Relaxed crystal structures

BaGdI5 (C2/c), relaxed in r2SCAN+rVV10:
{"group": "C2/c", "cell": {"a": 13.054, "b": 8.774, "c": 12.054, "beta": 112.57}, "sites": [["Ba", "4e", 0, 0.5306, 0.25], ["Gd", "4a", 0, 0, 0], ["I", "4e", 0, 0.9309, 0.25], ["I", "8f", 0.1005, 0.6843, 1.0123], ["I", "8f", 0.2224, 0.1405, 0.1316]]}

BaGdTe2I (Pnma), relaxed in r2SCAN+rVV10:
{"group": "Pnma", "cell": {"a": 8.47, "b": 11.634, "c": 7.901}, "sites": [["Ba", "4c", 0.0944, 0.25, 0.9419], ["Gd", "4b", 0, 0, 0.5], ["I", "4c", 0.4698, 0.25, 0.1352], ["Te", "8d", 0.3092, 0.0558, 0.6821]]}

NaBa2GdTe4 (I-42d), relaxed in r2SCAN+rVV10:
{"group": "I-42d", "cell": {"a": 11.737, "c": 9.679}, "sites": [["Gd", "4a", 0, 0, 0], ["Na", "4b", 0, 0, 0.5], ["Ba", "8d", 0.751, 0.25, 0.125], ["Te", "16e", 0.9609, 0.2729, 0.3827]]}

NaBa2LaTe4 (I-42d), no spin, relaxed in r2SCAN+rVV10:
{"group": "I-42d", "cell": {"a": 10.865, "c": 9.941}, "sites": [["La", "4a", 0, 0, 0], ["Na", "4b", 0, 0, 0.5], ["Ba", "8d", 0.6786, 0.25, 0.125], ["Te", "16e", 0.9459, 0.1995, 0.3041]]}

Ba2Gd2Sn3Te8 (P2), relaxed in r2SCAN+rVV10:
{"group": "P2", "cell": {"a": 9.172, "b": 9.087, "c": 7.846, "beta": 123.58}, "sites": [["Gd", "1a", 0, 0, 0], ["Gd", "1c", 0.5, 0.505, 0], ["Ba", "1c", 0.5, 0.0023, 0], ["Ba", "1b", 0, 0.2772, 0.5], ["Sn", "1b", 0, 0.7699, 0.5], ["Sn", "1d", 0.5, 0.2818, 0.5], ["Sn", "1d", 0.5, 0.7567, 0.5], ["Te", "2e", 0.2475, 0.2673, 0.0192], ["Te", "2e", 0.2345, 0.7421, 0.9983], ["Te", "2e", 0.2316, 0.999, 0.4702], ["Te", "2e", 0.7156, 0.5191, 0.4697]]}

Ba2Ca3Gd2Te8 (P2), relaxed in r2SCAN+rVV10:
{"group": "P2", "cell": {"a": 9.089, "b": 9.097, "c": 7.935, "beta": 124.34}, "sites": [["Gd", "1a", 0, 0, 0], ["Gd", "1c", 0.5, 0.5093, 0], ["Ba", "1c", 0.5, 0.0033, 0], ["Ba", "1b", 0, 0.2656, 0.5], ["Ca", "1b", 0, 0.7499, 0.5], ["Ca", "1d", 0.5, 0.2658, 0.5], ["Ca", "1d", 0.5, 0.7528, 0.5], ["Te", "2e", 0.2476, 0.2658, 0.0213], ["Te", "2e", 0.2325, 0.7432, 0.9945], ["Te", "2e", 0.2439, 0.9974, 0.4715], ["Te", "2e", 0.7239, 0.5188, 0.4672]]}
